Relaxed structures from a DFT study of monolayer MoS2 on a polar monolayer of α-In2Se3; √7×√7 on 2×2 cells, rotated by 19°, the polar layer strained to fit

They can include metastable forms, forms that only their symmetry keeps from distorting, and reference structures, such as a clean host or a free molecule. Many lattices were held, and may come from another functional.

A free-standing sheet (2 In and 3 Se atoms), relaxed in r2SCAN+rVV10:
5
Lattice="3.6331 -2.0975 0 3.6331 2.0975 0 0 0 21" pbc="T T F"
Se 0 0 7.229
In 2.422 0 8.379
Se 2.422 0 10.896
In 4.844 0 12.53
Se 0 0 13.772

A free-standing sheet (2 In and 3 Se atoms), relaxed in rev-vdW-DF2:
5
Lattice="3.6239 -2.0922 0 3.6239 2.0922 0 0 0 21" pbc="T T F"
Se 0 0 7.167
In 2.416 0 8.364
Se 2.416 0 10.909
In 4.832 0 12.55
Se 0 0 13.834

A free-standing sheet (8 In, 7 Mo, 14 S and 12 Se atoms), loosely relaxed in rev-vdW-DF2:
41
Lattice="7.2477 -4.1845 0 7.2477 4.1845 0 0 0 28" pbc="T T F"
Se 8.456 -2.092 7.463
Se 4.832 0 7.471
Se 12.079 0 7.463
Se 8.455 2.092 7.463
In 10.871 -2.09 8.662
In 0 0 8.654
In 7.25 -0.001 8.662
In 10.87 2.09 8.662
Se 10.868 -2.089 11.21
Se 0 0 11.205
Se 7.253 0.001 11.21
Se 10.87 2.088 11.21
In 6.043 -2.099 12.841
In 2.409 0 12.841
In 6.044 2.098 12.841
In 9.664 0 12.857
Se 8.452 -2.094 14.144
Se 4.832 0 14.103
Se 12.083 -0.002 14.144
Se 8.456 2.096 14.144
S 6.896 -2.391 17.399
S 10.016 -1.794 17.399
S 1.729 -0.593 17.399
S 4.832 0 17.427
S 7.933 0.592 17.399
S 11.041 1.203 17.399
S 5.87 2.983 17.399
Mo 8.628 -2.986 18.969
Mo 3.449 -1.194 18.98
Mo 6.558 -0.6 18.98
Mo 9.664 0 18.968
Mo 12.768 0.596 18.969
Mo 4.489 1.795 18.98
Mo 7.595 2.39 18.969
S 6.902 -2.396 20.544
S 10.006 -1.791 20.543
S 1.722 -0.594 20.544
S 7.942 0.599 20.543
S 11.043 1.192 20.543
S 5.872 2.991 20.544
S 4.832 0 20.554

A free-standing sheet (8 In, 7 Mo, 14 S and 12 Se atoms), loosely relaxed in rev-vdW-DF2:
41
Lattice="7.2477 -4.1845 0 7.2477 4.1845 0 0 0 28" pbc="T T F"
Se 8.459 -2.092 7.458
Se 4.832 0 7.464
Se 12.078 0.003 7.458
Se 8.454 2.089 7.458
In 10.873 -2.09 8.655
In 0 0 8.65
In 7.249 -0.003 8.655
In 10.869 2.092 8.655
Se 10.866 -2.091 11.205
Se 0 0 11.197
Se 7.251 0.004 11.205
Se 10.873 2.087 11.205
In 6.048 -2.084 12.835
In 2.419 -0.011 12.835
In 6.029 2.095 12.835
In 9.664 0 12.851
Se 8.467 -2.111 14.125
Se 4.832 0 14.137
Se 12.09 0.019 14.125
Se 8.434 2.092 14.125
S 5.176 -1.797 17.399
S 8.283 -1.185 17.416
S 11.38 -0.603 17.416
S 0 0 17.395
S 3.103 0.6 17.399
S 6.216 1.197 17.399
S 9.328 1.788 17.416
Mo 6.903 -2.391 18.972
Mo 10.005 -1.795 18.983
Mo 1.726 -0.598 18.972
Mo 4.832 0 18.968
Mo 7.938 0.602 18.983
Mo 11.048 1.193 18.983
Mo 5.867 2.989 18.972
S 5.181 -1.79 20.545
S 0 0 20.542
S 3.107 0.593 20.545
S 6.207 1.197 20.545
S 8.279 -1.196 20.552
S 11.391 -0.601 20.552
S 9.321 1.797 20.552

A free-standing sheet (8 In, 7 Mo, 14 S and 12 Se atoms), loosely relaxed in rev-vdW-DF2:
41
Lattice="7.2477 -4.1845 0 7.2477 4.1845 0 0 0 28" pbc="T T F"
Se 8.455 -2.092 7.463
Se 4.832 0 7.47
Se 12.08 -0.001 7.463
Se 8.456 2.093 7.463
In 10.87 -2.09 8.661
In 0 0 8.655
In 7.25 0.001 8.661
In 10.871 2.09 8.661
Se 10.869 -2.089 11.209
Se 0 0 11.206
Se 7.252 0 11.209
Se 10.87 2.089 11.209
In 6.042 -2.099 12.841
In 2.409 0.002 12.841
In 6.045 2.097 12.841
In 9.664 0 12.855
Se 8.45 -2.092 14.143
Se 4.832 0 14.104
Se 12.082 -0.005 14.143
Se 8.459 2.097 14.143
S 6.895 -2.39 17.4
S 10.015 -1.794 17.398
S 1.73 -0.592 17.4
S 4.832 0 17.427
S 7.935 0.593 17.398
S 11.042 1.201 17.398
S 5.87 2.982 17.4
Mo 5.175 -1.795 18.981
Mo 8.284 -1.198 18.969
Mo 11.391 -0.596 18.969
Mo 0 0 18.969
Mo 3.106 0.6 18.981
Mo 6.214 1.194 18.981
Mo 9.316 1.794 18.969
S 6.905 -2.393 20.544
S 10.01 -1.788 20.544
S 1.722 -0.599 20.544
S 7.942 0.594 20.544
S 11.039 1.194 20.544
S 5.868 2.992 20.544
S 4.832 0 20.555

A free-standing sheet (8 In, 7 Mo, 14 S and 12 Se atoms), loosely relaxed in rev-vdW-DF2:
41
Lattice="7.2477 -4.1845 0 7.2477 4.1845 0 0 0 28" pbc="T T F"
Se 8.459 -2.092 7.458
Se 4.832 0 7.463
Se 12.078 0.003 7.458
Se 8.454 2.089 7.458
In 10.874 -2.09 8.655
In 0 0 8.651
In 7.249 -0.003 8.655
In 10.868 2.093 8.655
Se 10.866 -2.092 11.205
Se 0 0 11.197
Se 7.251 0.005 11.205
Se 10.874 2.087 11.205
In 6.049 -2.083 12.835
In 2.419 -0.012 12.835
In 6.028 2.096 12.835
In 9.664 0 12.85
Se 8.468 -2.112 14.125
Se 4.832 0 14.138
Se 12.09 0.021 14.125
Se 8.433 2.091 14.125
S 5.178 -1.797 17.399
S 8.284 -1.185 17.416
S 11.38 -0.603 17.416
S 0 0 17.393
S 3.103 0.599 17.399
S 6.215 1.198 17.399
S 9.327 1.788 17.416
Mo 8.626 -2.987 18.972
Mo 3.454 -1.194 18.975
Mo 6.555 -0.596 18.975
Mo 9.664 0 18.991
Mo 12.769 0.595 18.972
Mo 4.486 1.791 18.975
Mo 7.595 2.392 18.972
S 5.178 -1.795 20.545
S 0 0 20.543
S 3.104 0.598 20.545
S 6.214 1.197 20.545
S 8.278 -1.198 20.552
S 11.394 -0.601 20.552
S 9.319 1.8 20.552

A free-standing sheet (8 In, 7 Mo, 14 S and 12 Se atoms), loosely relaxed in rev-vdW-DF2:
41
Lattice="7.2477 -4.1845 0 7.2477 4.1845 0 0 0 28" pbc="T T F"
Se 8.453 -2.092 7.463
Se 4.832 0 7.451
Se 12.081 -0.003 7.463
Se 8.457 2.095 7.463
In 3.628 -2.091 8.652
In 0 0 8.662
In 7.244 0.003 8.652
In 3.623 2.088 8.652
Se 3.624 -2.084 11.2
Se 0 0 11.211
Se 7.241 -0.004 11.2
Se 3.631 2.088 11.2
In 6.03 -2.094 12.846
In 2.419 0.01 12.846
In 9.664 0 12.817
In 6.046 2.084 12.846
Se 8.449 -2.073 14.122
Se 4.832 0 14.146
Se 12.066 -0.015 14.122
Se 8.475 2.088 14.122
S 8.628 -2.999 17.416
S 3.448 -1.197 17.398
S 6.561 -0.6 17.398
S 9.664 0 17.396
S 12.778 0.603 17.416
S 4.487 1.797 17.398
S 7.584 2.396 17.416
Mo 6.906 -2.389 18.983
Mo 10.009 -1.794 18.972
Mo 1.726 -0.602 18.983
Mo 4.832 0 18.968
Mo 7.938 0.598 18.972
Mo 11.045 1.196 18.972
Mo 5.864 2.991 18.983
S 3.456 -1.197 20.545
S 6.556 -0.593 20.545
S 9.664 0 20.543
S 4.483 1.79 20.545
S 8.632 -2.989 20.552
S 12.768 0.601 20.552
S 7.591 2.388 20.552

A free-standing sheet (8 In, 7 Mo, 14 S and 12 Se atoms), relaxed in r2SCAN+rVV10:
41
Lattice="7.2661 -4.1951 0 7.2661 4.1951 0 0 0 27" pbc="T T F"
Se 8.473 -2.097 6.997
Se 4.844 0 6.986
Se 12.112 -0.004 6.997
Se 8.48 2.101 6.997
In 3.638 -2.097 8.141
In 7.263 0.004 8.141
In 3.631 2.093 8.141
In 0 0 8.151
Se 3.635 -2.09 10.66
Se 0 0 10.671
Se 7.259 -0.002 10.66
Se 3.638 2.092 10.66
In 6.045 -2.101 12.3
In 2.424 0.01 12.3
In 9.688 0 12.27
In 6.063 2.091 12.3
Se 8.47 -2.078 13.531
Se 12.097 -0.016 13.531
Se 8.497 2.094 13.531
Se 4.844 0 13.554
S 8.649 -3.007 16.905
S 3.458 -1.201 16.888
S 6.578 -0.6 16.888
S 9.688 0 16.883
S 12.812 0.604 16.905
S 4.497 1.801 16.888
S 7.603 2.403 16.905
Mo 8.306 -1.2 18.449
Mo 11.419 -0.597 18.449
Mo 9.34 1.797 18.449
Mo 5.19 -1.796 18.451
Mo 0 0 18.467
Mo 3.116 0.598 18.451
Mo 6.226 1.198 18.451
S 8.656 -2.994 20.016
S 3.459 -1.2 20.008
S 6.576 -0.6 20.008
S 9.688 0 20.006
S 12.797 0.603 20.016
S 4.498 1.8 20.008
S 7.612 2.391 20.016

A free-standing sheet (8 In, 7 Mo, 14 S and 12 Se atoms), loosely relaxed in rev-vdW-DF2:
41
Lattice="7.2477 -4.1845 0 7.2477 4.1845 0 0 0 28" pbc="T T F"
Se 6.037 -2.089 7.428
Se 2.42 0 7.428
Se 9.664 0 7.434
Se 6.038 2.089 7.428
In 3.624 -2.091 8.716
In 0 0 8.705
In 7.246 0 8.716
In 3.625 2.091 8.716
Se 8.451 -2.097 10.351
Se 4.832 0 10.365
Se 12.086 -0.001 10.351
Se 8.454 2.099 10.351
In 8.449 -2.101 12.896
In 4.832 0 12.913
In 12.09 -0.002 12.896
In 8.452 2.103 12.896
Se 6.038 -2.096 14.112
Se 2.413 0.003 14.112
Se 9.664 0 14.061
Se 6.044 2.093 14.112
S 8.625 -2.982 17.432
S 3.454 -1.201 17.431
S 6.561 -0.593 17.431
S 12.765 0.591 17.432
S 4.481 1.794 17.431
S 7.601 2.391 17.432
S 9.664 0 17.456
Mo 5.179 -1.794 19.001
Mo 8.281 -1.194 19.013
Mo 11.389 -0.6 19.013
Mo 0 0 19.002
Mo 3.104 0.596 19.001
Mo 6.212 1.198 19.001
Mo 9.321 1.794 19.013
S 8.628 -2.992 20.576
S 3.456 -1.194 20.576
S 6.553 -0.595 20.576
S 9.664 0 20.586
S 12.773 0.599 20.576
S 4.486 1.788 20.576
S 7.59 2.393 20.576

A free-standing sheet (8 In, 7 Mo, 14 S and 12 Se atoms), loosely relaxed in rev-vdW-DF2:
41
Lattice="7.2477 -4.1845 0 7.2477 4.1845 0 0 0 28" pbc="T T F"
Se 6.041 -2.096 7.43
Se 2.412 0.001 7.43
Se 9.664 0 7.428
Se 6.043 2.095 7.43
In 10.871 -2.092 8.711
In 0 0 8.72
In 7.248 0 8.711
In 10.871 2.092 8.711
Se 4.832 0 10.34
Se 8.455 -2.088 10.36
Se 12.076 -0.003 10.36
Se 8.46 2.091 10.36
In 8.45 -2.082 12.907
In 4.832 0 12.882
In 12.073 -0.01 12.907
In 8.467 2.092 12.907
Se 6.022 -2.089 14.092
Se 2.427 0.014 14.092
Se 9.664 0 14.125
Se 6.046 2.075 14.092
S 6.912 -2.396 17.441
S 10.008 -1.798 17.425
S 1.717 -0.603 17.441
S 4.832 0 17.422
S 7.934 0.601 17.425
S 11.048 1.197 17.425
S 5.867 2.999 17.441
Mo 8.631 -2.991 19.01
Mo 3.451 -1.196 19
Mo 6.558 -0.598 19
Mo 9.664 0 18.995
Mo 12.77 0.602 19.01
Mo 4.487 1.794 19
Mo 7.59 2.389 19.01
S 6.905 -2.388 20.579
S 10.012 -1.79 20.572
S 1.728 -0.601 20.579
S 4.832 0 20.569
S 7.939 0.593 20.572
S 11.039 1.197 20.572
S 5.863 2.989 20.579

A free-standing sheet (8 In, 7 Mo, 14 S and 12 Se atoms), loosely relaxed in rev-vdW-DF2:
41
Lattice="7.2477 -4.1845 0 7.2477 4.1845 0 0 0 28" pbc="T T F"
Se 6.041 -2.092 7.43
Se 2.416 -0.001 7.43
Se 9.664 0 7.427
Se 6.039 2.093 7.43
In 3.624 -2.093 8.712
In 0 0 8.714
In 7.248 0 8.712
In 3.623 2.093 8.712
Se 8.461 -2.092 10.353
Se 4.832 0 10.36
Se 12.076 0.004 10.353
Se 8.453 2.087 10.353
In 8.468 -2.094 12.898
In 4.832 0 12.907
In 12.075 0.012 12.898
In 8.447 2.082 12.898
Se 6.059 -2.091 14.096
Se 2.407 -0.017 14.096
Se 9.664 0 14.114
Se 6.029 2.109 14.096
S 5.168 -1.787 17.442
S 8.281 -1.198 17.426
S 11.393 -0.598 17.426
S 0 0 17.42
S 3.116 0.603 17.442
S 6.212 1.185 17.442
S 9.317 1.797 17.426
Mo 6.9 -2.392 19
Mo 10.009 -1.791 19.003
Mo 1.726 -0.595 19
Mo 4.832 0 19.018
Mo 7.94 0.596 19.003
Mo 11.042 1.195 19.003
Mo 5.869 2.987 19
S 5.177 -1.799 20.579
S 8.282 -1.197 20.572
S 11.391 -0.598 20.572
S 0 0 20.57
S 3.101 0.601 20.579
S 6.218 1.198 20.579
S 9.318 1.795 20.572

A free-standing sheet (8 In, 7 Mo, 14 S and 12 Se atoms), loosely relaxed in rev-vdW-DF2:
41
Lattice="7.2477 -4.1845 0 7.2477 4.1845 0 0 0 28" pbc="T T F"
Se 6.041 -2.092 7.43
Se 2.416 -0.001 7.43
Se 9.664 0 7.426
Se 6.039 2.093 7.43
In 3.624 -2.093 8.712
In 0 0 8.714
In 7.248 0 8.712
In 3.623 2.093 8.712
Se 8.461 -2.092 10.353
Se 4.832 0 10.36
Se 12.077 0.004 10.353
Se 8.454 2.088 10.353
In 8.468 -2.094 12.898
In 4.832 0 12.907
In 12.075 0.012 12.898
In 8.448 2.082 12.898
Se 6.059 -2.091 14.096
Se 2.407 -0.017 14.096
Se 9.664 0 14.113
Se 6.029 2.108 14.096
S 5.168 -1.788 17.442
S 8.279 -1.197 17.426
S 11.393 -0.601 17.426
S 0 0 17.422
S 3.115 0.603 17.442
S 6.213 1.185 17.442
S 9.319 1.798 17.426
Mo 8.629 -2.989 19
Mo 3.448 -1.193 19.01
Mo 6.557 -0.602 19.01
Mo 9.664 0 18.995
Mo 12.769 0.598 19
Mo 4.49 1.795 19.01
Mo 7.593 2.391 19
S 5.175 -1.797 20.579
S 8.288 -1.197 20.573
S 11.388 -0.593 20.573
S 0 0 20.57
S 3.104 0.601 20.579
S 6.216 1.196 20.579
S 9.315 1.79 20.573

A free-standing sheet (8 In, 7 Mo, 14 S and 12 Se atoms), loosely relaxed in rev-vdW-DF2:
41
Lattice="7.2477 -4.1845 0 7.2477 4.1845 0 0 0 28" pbc="T T F"
Se 6.037 -2.089 7.428
Se 2.42 0 7.428
Se 9.664 0 7.434
Se 6.038 2.088 7.428
In 3.624 -2.091 8.716
In 0 0 8.705
In 7.246 0 8.716
In 3.625 2.091 8.716
Se 8.452 -2.098 10.351
Se 4.832 0 10.367
Se 12.086 0 10.351
Se 8.453 2.098 10.351
In 8.449 -2.101 12.896
In 4.832 0 12.915
In 12.091 -0.001 12.896
In 8.451 2.102 12.896
Se 6.04 -2.096 14.113
Se 2.412 0.002 14.113
Se 9.664 0 14.06
Se 6.043 2.094 14.113
S 8.626 -2.983 17.431
S 3.454 -1.203 17.431
S 6.562 -0.592 17.431
S 12.766 0.593 17.431
S 4.479 1.794 17.431
S 7.599 2.39 17.431
S 9.664 0 17.455
Mo 6.9 -2.39 19.001
Mo 10.007 -1.794 19.012
Mo 1.728 -0.596 19.001
Mo 4.832 0 19.001
Mo 7.938 0.6 19.012
Mo 11.046 1.194 19.012
Mo 5.868 2.986 19.001
S 8.624 -2.991 20.576
S 3.452 -1.192 20.576
S 6.554 -0.599 20.576
S 9.664 0 20.586
S 12.774 0.595 20.576
S 4.489 1.791 20.576
S 7.594 2.396 20.576

A free-standing sheet (8 In, 7 Mo, 14 S and 12 Se atoms), relaxed in r2SCAN+rVV10:
41
Lattice="7.2661 -4.1951 0 7.2661 4.1951 0 0 0 27" pbc="T T F"
Se 6.056 -2.102 6.966
Se 2.418 0.002 6.966
Se 9.688 0 6.964
Se 6.058 2.1 6.966
In 3.632 -2.098 8.205
In 0 0 8.213
In 7.266 -0.001 8.205
In 3.633 2.098 8.205
Se 8.476 -2.093 9.846
Se 4.844 0 9.827
Se 12.107 -0.003 9.846
Se 8.482 2.096 9.846
In 4.844 0 12.341
In 8.471 -2.088 12.364
In 12.105 -0.01 12.364
In 8.489 2.098 12.364
Se 6.038 -2.095 13.5
Se 2.433 0.014 13.5
Se 9.688 0 13.53
Se 6.062 2.081 13.5
S 6.929 -2.403 16.931
S 10.035 -1.801 16.915
S 1.72 -0.604 16.931
S 4.844 0 16.91
S 7.955 0.6 16.915
S 11.074 1.201 16.915
S 5.883 3.007 16.931
Mo 5.192 -1.797 18.476
Mo 8.306 -1.198 18.479
Mo 11.417 -0.598 18.479
Mo 0 0 18.494
Mo 3.114 0.597 18.476
Mo 6.226 1.2 18.476
Mo 9.342 1.796 18.479
S 6.92 -2.391 20.043
S 10.035 -1.8 20.035
S 1.735 -0.602 20.043
S 4.844 0 20.033
S 7.956 0.6 20.035
S 11.073 1.2 20.035
S 5.877 2.994 20.043

A free-standing sheet (8 In, 7 Mo, 14 S and 12 Se atoms), relaxed in rev-vdW-DF2:
41
Lattice="7.2477 -4.1845 0 7.2477 4.1845 0 0 0 28" pbc="T T F"
Se 8.448 -2.091 7.478
Se 4.832 0 7.462
Se 12.083 -0.007 7.478
Se 8.46 2.098 7.478
In 3.633 -2.092 8.664
In 0 0 8.68
In 7.243 0.008 8.664
In 3.619 2.084 8.664
Se 3.624 -2.081 11.213
Se 0 0 11.23
Se 7.238 -0.005 11.213
Se 3.634 2.086 11.213
In 9.664 0 12.818
In 6.024 -2.099 12.865
In 2.418 0.017 12.865
In 6.054 2.082 12.865
Se 8.444 -2.064 14.135
Se 12.061 -0.024 14.135
Se 8.485 2.088 14.135
Se 4.832 0 14.164
S 8.627 -3 17.403
S 3.448 -1.199 17.385
S 6.562 -0.599 17.385
S 9.664 0 17.379
S 12.78 0.603 17.403
S 4.486 1.798 17.385
S 7.583 2.398 17.403
Mo 5.177 -1.791 18.961
Mo 8.285 -1.198 18.959
Mo 11.39 -0.595 18.959
Mo 0 0 18.979
Mo 3.108 0.596 18.961
Mo 6.21 1.195 18.961
Mo 9.316 1.792 18.959
S 8.635 -2.986 20.54
S 3.45 -1.197 20.531
S 6.559 -0.598 20.531
S 9.664 0 20.528
S 12.764 0.602 20.54
S 4.486 1.795 20.531
S 7.592 2.384 20.54

A free-standing sheet (8 In, 7 Mo, 14 S and 12 Se atoms), relaxed in rev-vdW-DF2:
41
Lattice="7.2477 -4.1845 0 7.2477 4.1845 0 0 0 28" pbc="T T F"
Se 6.041 -2.096 7.431
Se 2.412 0.001 7.431
Se 9.664 0 7.428
Se 6.043 2.096 7.431
In 10.871 -2.092 8.711
In 0 0 8.721
In 7.248 0 8.711
In 10.871 2.092 8.711
Se 4.832 0 10.339
Se 8.454 -2.087 10.361
Se 12.076 -0.004 10.361
Se 8.461 2.091 10.361
In 8.45 -2.082 12.908
In 4.832 0 12.881
In 12.074 -0.01 12.908
In 8.468 2.092 12.908
Se 6.021 -2.089 14.092
Se 2.428 0.015 14.092
Se 9.664 0 14.127
Se 6.046 2.074 14.092
S 6.911 -2.397 17.441
S 10.01 -1.797 17.425
S 1.716 -0.602 17.441
S 4.832 0 17.42
S 7.934 0.599 17.425
S 11.047 1.198 17.425
S 5.868 3 17.441
Mo 5.179 -1.793 18.999
Mo 8.285 -1.195 19.002
Mo 11.387 -0.596 19.002
Mo 0 0 19.018
Mo 3.106 0.595 18.999
Mo 6.21 1.197 18.999
Mo 9.318 1.791 19.002
S 6.903 -2.385 20.579
S 10.009 -1.795 20.571
S 1.731 -0.601 20.579
S 4.832 0 20.569
S 7.936 0.598 20.571
S 11.045 1.197 20.571
S 5.862 2.986 20.579

A free-standing sheet (2 In and 3 Se atoms), relaxed in optB86b-vdW:
5
Lattice="3.6215 -2.0908 0 3.6215 2.0908 0 0 0 21" pbc="T T F"
Se 0 0 7.17
In 2.414 0 8.367
Se 2.414 0 10.909
In 4.829 0 12.548
Se 0 0 13.83

A free-standing sheet (8 In, 7 Mo, 14 S and 12 Se atoms), relaxed in optB86b-vdW:
41
Lattice="7.2429 -4.1817 0 7.2429 4.1817 0 0 0 28" pbc="T T F"
Se 8.443 -2.09 7.478
Se 4.829 0 7.462
Se 12.074 -0.007 7.478
Se 8.454 2.097 7.478
In 3.63 -2.091 8.664
In 0 0 8.679
In 7.239 0.008 8.664
In 3.617 2.083 8.664
Se 3.622 -2.08 11.21
Se 0 0 11.226
Se 7.233 -0.005 11.21
Se 3.631 2.085 11.21
In 9.657 0 12.814
In 6.02 -2.097 12.859
In 2.416 0.016 12.859
In 6.049 2.081 12.859
Se 8.439 -2.064 14.128
Se 12.054 -0.023 14.128
Se 8.479 2.087 14.128
Se 4.829 0 14.156
S 8.622 -2.998 17.402
S 3.446 -1.198 17.383
S 6.557 -0.598 17.383
S 9.657 0 17.378
S 12.772 0.602 17.402
S 4.482 1.796 17.383
S 7.578 2.396 17.402
Mo 5.174 -1.79 18.961
Mo 8.28 -1.197 18.958
Mo 11.382 -0.594 18.958
Mo 0 0 18.978
Mo 3.106 0.596 18.961
Mo 6.206 1.194 18.961
Mo 9.309 1.791 18.958
S 8.629 -2.984 20.539
S 3.447 -1.196 20.531
S 6.555 -0.598 20.531
S 9.657 0 20.528
S 12.756 0.601 20.539
S 4.483 1.794 20.531
S 7.587 2.383 20.539

A free-standing sheet (8 In, 7 Mo, 14 S and 12 Se atoms), relaxed in optB86b-vdW:
41
Lattice="7.2429 -4.1817 0 7.2429 4.1817 0 0 0 28" pbc="T T F"
Se 6.037 -2.095 7.432
Se 2.41 0.001 7.432
Se 9.657 0 7.43
Se 6.039 2.094 7.432
In 10.864 -2.09 8.712
In 0 0 8.721
In 7.244 0 8.712
In 10.864 2.09 8.712
Se 4.829 0 10.337
Se 8.449 -2.086 10.359
Se 12.068 -0.004 10.359
Se 8.455 2.089 10.359
In 8.444 -2.081 12.903
In 4.829 0 12.876
In 12.066 -0.01 12.903
In 8.462 2.091 12.903
Se 6.017 -2.088 14.087
Se 2.426 0.015 14.087
Se 9.657 0 14.12
Se 6.042 2.073 14.087
S 6.907 -2.396 17.438
S 10.003 -1.796 17.422
S 1.715 -0.602 17.438
S 4.829 0 17.417
S 7.929 0.598 17.422
S 11.039 1.198 17.422
S 5.864 2.998 17.438
Mo 5.176 -1.791 18.997
Mo 8.28 -1.194 18.999
Mo 11.38 -0.596 18.999
Mo 0 0 19.015
Mo 3.104 0.595 18.997
Mo 6.206 1.196 18.997
Mo 9.312 1.79 18.999
S 6.898 -2.383 20.577
S 10.003 -1.794 20.57
S 1.73 -0.601 20.577
S 4.829 0 20.567
S 7.931 0.598 20.57
S 11.038 1.196 20.57
S 5.858 2.984 20.577
